Relaxed surfaces of Cu2ZnSnTeSe3 (P1)

Miller indices refer to the conventional cell with roughly a = 5.7 Å, b = 5.7 Å, c = 7.0 Å, alpha = 65.9°, beta = 65.9°, gamma = 90.0°. A slab's termination, or an adsorbate's site, needn't be the most stable one. Unless it was free, the lattice is the bulk crystal's, which may come from another functional.

A (02-1) slab (12 Cu, 18 Se, 6 Sn, 6 Te and 6 Zn atoms), relaxed in r2SCAN+rVV10 with the first 16 atoms held:
48
Lattice="5.7397 0 0 -0.0268 16.1569 0 0 0 24.6151" pbc="T T F"
Zn 0.103 0.003 11.212
Te 1.328 10.078 11.207
Se 1.558 1.95 11.314
Sn 0.075 4.009 11.346
Se 1.492 6.129 11.294
Cu 5.676 7.959 11.3
Cu 5.682 12.211 11.31
Se 1.412 14.119 11.375
Zn 2.975 6.056 13.246
Te 4.201 16.131 13.24
Cu 2.841 2.107 13.343
Se 4.43 8.003 13.348
Se 4.364 12.182 13.328
Cu 2.808 14.012 13.333
Se 4.311 4.016 13.408
Sn 2.947 10.062 13.379
Sn 5.55 8.014 6.935
Te 1.381 14.132 6.913
Se 1.574 1.958 7.039
Se 1.55 10.064 7.109
Se 1.634 6.082 7.169
Zn 0.585 3.998 7.612
Cu 0.41 0.115 7.802
Cu 0.395 11.963 7.78
Cu 2.669 1.934 9.118
Te 4.17 4.03 9.114
Zn 2.901 9.968 9.085
Cu 2.787 6.222 9.234
Sn 2.873 14.11 9.192
Se 4.33 0.143 9.271
Se 4.373 12 9.315
Se 4.327 8.021 9.358
Se 1.478 2.169 15.329
Te 1.431 6.036 15.341
Cu 5.643 4.024 15.435
Cu 5.679 8.08 15.417
Se 1.556 13.941 15.369
Sn 0.13 16.088 15.441
Se 1.405 10.043 15.473
Zn 5.633 12.082 15.5
Zn 3.366 2.108 16.828
Cu 3.287 9.859 16.839
Cu 3.345 14.111 16.871
Se 4.374 0.004 17.499
Se 4.541 4.016 17.533
Se 4.601 8.084 17.512
Te 4.334 11.999 17.697
Sn 2.881 6.099 17.82

A (20-1) slab (12 Cu, 18 Se, 6 Sn, 6 Te and 6 Zn atoms), relaxed in r2SCAN+rVV10 with the first 16 atoms held:
48
Lattice="5.7401 0 0 -0.0154 16.1862 0 0 0 24.6282" pbc="T T F"
Cu 0.115 0.009 11.223
Te 1.408 6.048 11.199
Cu 5.708 3.954 11.344
Zn 5.7 8.194 11.35
Se 1.522 10.073 11.347
Se 1.411 2.023 11.399
Sn 0.074 12.175 11.384
Se 1.513 14.265 11.381
Te 4.287 16.17 13.229
Cu 2.993 10.131 13.253
Zn 2.853 2.129 13.379
Se 4.416 4.009 13.377
Sn 2.967 6.11 13.414
Se 4.406 8.201 13.41
Se 4.289 12.145 13.429
Cu 2.846 14.076 13.374
Te 1.47 2.048 6.961
Sn 5.482 8.153 6.965
Se 1.561 6.183 7.16
Se 1.585 10.034 7.232
Se 1.352 14.176 7.219
Cu 0.621 12.057 7.684
Zn 0.397 4.255 7.79
Cu 0.357 16.148 7.824
Cu 2.899 6.196 9.127
Te 4.251 12.045 9.078
Zn 2.692 14.21 9.177
Sn 2.95 2.043 9.288
Cu 2.748 9.927 9.273
Se 4.354 16.069 9.345
Se 4.336 4.234 9.384
Se 4.275 8.119 9.391
Te 1.519 10.092 15.304
Se 1.518 2.224 15.426
Cu 0.016 8.069 15.426
Se 1.562 14.061 15.394
Sn 0.124 0.018 15.519
Cu 5.673 4.101 15.524
Se 1.386 6.058 15.482
Zn 5.684 12.145 15.508
Cu 3.334 1.865 16.845
Cu 3.376 14.125 16.874
Zn 3.332 6.074 16.982
Se 4.547 8.071 17.467
Se 4.519 12.225 17.59
Se 4.415 16.135 17.603
Te 4.458 3.942 17.73
Sn 2.882 10.118 17.822

A (1-10) slab (6 Cu, 9 Se, 3 Sn, 3 Te and 3 Zn atoms), relaxed in r2SCAN+rVV10 with the first 8 atoms held:
24
Lattice="6.9998 0 0 2.3143 6.656 0 0 0 24.5412" pbc="T T F"
Cu 3.573 0.049 11.188
Se 3.478 2.455 11.237
Zn 1.213 3.36 11.401
Se 8.109 5.809 11.368
Cu 6.896 0.037 13.322
Sn 4.699 3.266 13.326
Te 4.653 5.975 13.28
Se 7.096 2.434 13.354
Se 3.56 2.502 7.012
Se 8.175 5.842 7.141
Cu 1.684 3.617 7.704
Zn 3.791 0.329 7.788
Cu 4.4 3.21 9.091
Te 6.933 2.684 9.223
Sn 2.388 6.596 9.243
Se 4.775 5.661 9.304
Cu 8.14 3.431 15.306
Se 8.16 5.832 15.267
Se 3.41 2.506 15.441
Zn 5.856 6.654 15.537
Cu 4.964 3.664 16.784
Se 4.794 5.867 17.547
Te 7.171 2.768 17.561
Sn 9.26 6.609 17.565

A (111) slab (6 Cu, 9 Se, 3 Sn, 3 Te and 3 Zn atoms), relaxed in r2SCAN+rVV10 with the first 8 atoms held:
24
Lattice="7.0018 0 0 2.3396 6.6177 0 0 0 24.6551" pbc="T T F"
Cu 9.179 6.502 11.21
Se 4.568 0.68 11.325
Se 2.156 4.093 11.288
Sn 4.555 3.232 11.374
Te 1.143 0.757 13.214
Zn 8.046 3.345 13.342
Cu 5.858 6.494 13.337
Se 5.736 4.102 13.445
Sn 2.358 6.543 7.023
Se 4.447 0.683 7.101
Se 2.083 3.915 7.194
Cu 4.092 2.9 7.716
Te 5.861 4.068 9.087
Zn 3.415 0.112 9.199
Cu 1.251 3.125 9.257
Se 1.056 0.751 9.36
Se 4.451 0.867 15.306
Se 2.303 3.954 15.36
Cu 4.664 3.32 15.528
Sn 9.18 6.542 15.514
Cu 7.809 2.955 16.838
Zn 5.465 6.238 16.892
Se 1.067 0.735 17.589
Te 5.7 3.909 17.76

A (111) slab (6 Cu, 9 Se, 3 Sn, 3 Te and 3 Zn atoms), relaxed in r2SCAN+rVV10 with the first 8 atoms held:
24
Lattice="7.0018 0 0 2.3396 6.6177 0 0 0 24.6494" pbc="T T F"
Te 5.884 4.117 11.21
Zn 3.446 0.087 11.337
Cu 1.257 3.236 11.333
Se 1.136 0.844 11.441
Cu 9.226 6.536 13.275
Se 4.614 0.714 13.39
Sn 4.602 3.266 13.44
Se 2.203 4.127 13.353
Te 1.199 0.781 6.995
Se 5.733 4.109 6.984
Zn 7.721 3.242 7.792
Cu 5.634 6.234 7.866
Cu 4.743 3.355 8.979
Se 4.558 0.929 9.312
Sn 9.307 6.564 9.289
Se 2.399 3.976 9.361
Te 1.111 0.778 15.317
Cu 5.854 6.605 15.425
Zn 8.126 3.392 15.474
Se 5.777 4.181 15.561
Cu 4.191 3.013 16.889
Se 4.294 0.763 17.507
Se 2.15 3.974 17.57
Sn 9.102 6.598 17.661

A (1-10) slab (6 Cu, 9 Se, 3 Sn, 3 Te and 3 Zn atoms), relaxed in r2SCAN+rVV10 with the first 8 atoms held:
24
Lattice="6.9998 0 0 2.3143 6.656 0 0 0 24.5435" pbc="T T F"
Te 6.987 2.64 11.188
Cu 4.545 3.359 11.23
Sn 2.347 6.588 11.234
Se 4.745 5.756 11.261
Cu 3.573 0.049 13.143
Se 3.478 2.455 13.192
Se 8.109 5.809 13.324
Zn 1.213 3.36 13.356
Te 4.787 5.924 6.882
Sn 4.719 3.059 6.993
Se 7.263 2.494 7.092
Cu 0.338 0.27 7.761
Cu 1.285 3.282 9.065
Se 8.14 5.722 9.114
Zn 5.783 6.64 9.175
Se 3.516 2.457 9.294
Te 4.584 6.03 15.221
Se 7.109 2.358 15.328
Sn 4.711 3.301 15.328
Cu 9.067 6.574 15.462
Cu 1.504 3.591 16.757
Zn 4.044 0.183 16.912
Se 3.522 2.503 17.426
Se 8.299 5.765 17.533

A (01-1) slab (8 Cu, 12 Se, 4 Sn, 4 Te and 4 Zn atoms), relaxed in r2SCAN+rVV10 with the first 12 atoms held:
32
Lattice="5.7397 0 0 2.8406 10.3064 0 0 0 26.5944" pbc="T T F"
Cu 2.803 1.466 11.062
Te 4.196 3.561 11.389
Cu 2.809 5.632 11.911
Se 4.279 7.491 12.351
Zn 2.943 9.523 12.594
Se 1.558 1.105 13.079
Sn 5.815 3.118 13.516
Se 1.492 5.206 13.884
Cu 5.676 6.999 14.25
Te 7.068 9.094 14.577
Cu 2.841 0.859 15.099
Se 4.311 2.717 15.539
Se 4.371 4.179 7.45
Sn 3.787 1.651 7.913
Te 4.208 8.38 7.893
Cu 3.304 6.056 8.356
Cu 0.036 0.014 8.924
Se 1.42 1.917 9.138
Zn 5.866 4.002 9.329
Se 7.278 5.877 9.903
Sn 5.656 7.869 10.16
Se 7.141 9.928 10.735
Zn 2.86 4.667 15.858
Se 4.519 6.527 16.332
Sn 2.996 8.638 16.747
Se 1.304 0.621 16.998
Cu 5.439 2.406 17.636
Cu 6.293 6.609 17.889
Te 1.551 4.158 18.051
Zn 3.29 0.471 18.369
Se 7.186 8.609 18.826
Se 3.681 2.67 19.222

A (01-1) slab (12 Cu, 18 Se, 6 Sn, 6 Te and 6 Zn atoms), relaxed in r2SCAN+rVV10 with the first 16 atoms held:
48
Lattice="5.7397 0 0 2.8406 10.3064 0 0 0 32.97" pbc="T T F"
Sn 5.815 3.118 13.516
Se 1.492 5.206 13.884
Cu 5.676 6.999 14.25
Te 7.068 9.094 14.577
Cu 2.841 0.859 15.099
Se 4.311 2.717 15.539
Zn 2.975 4.749 15.782
Se 4.43 6.638 16.267
Sn 2.947 8.651 16.703
Se 1.523 0.433 17.072
Cu 5.707 2.226 17.438
Te 1.36 4.321 17.765
Cu 5.713 6.392 18.286
Se 7.183 8.25 18.727
Zn 5.847 10.282 18.97
Se 4.462 1.865 19.454
Se 4.364 4.194 7.411
Sn 3.79 1.661 7.91
Te 4.234 8.409 7.881
Cu 3.326 6.087 8.319
Cu 0.036 0.007 8.937
Se 1.397 1.935 9.064
Zn 5.898 4.051 9.257
Se 7.304 5.906 9.871
Sn 5.666 7.883 10.157
Se 7.153 9.936 10.755
Cu 2.826 1.523 10.93
Te 4.243 3.597 11.32
Cu 2.792 5.613 11.903
Se 4.279 7.449 12.336
Zn 2.996 9.498 12.608
Se 1.615 1.109 13.032
Sn 3.006 3.936 19.91
Se 4.43 6.059 20.303
Cu 2.792 7.787 20.684
Te 4.214 9.873 20.995
Cu 5.7 1.638 21.516
Se 1.438 3.515 21.903
Zn 5.763 5.477 22.292
Se 7.417 7.319 22.77
Sn 5.883 9.425 23.162
Se 4.187 1.412 23.402
Cu 2.573 3.202 24.003
Cu 3.463 7.383 24.316
Te 4.42 4.955 24.45
Zn 0.437 1.252 24.778
Se 4.336 9.398 25.238
Se 6.589 3.439 25.615
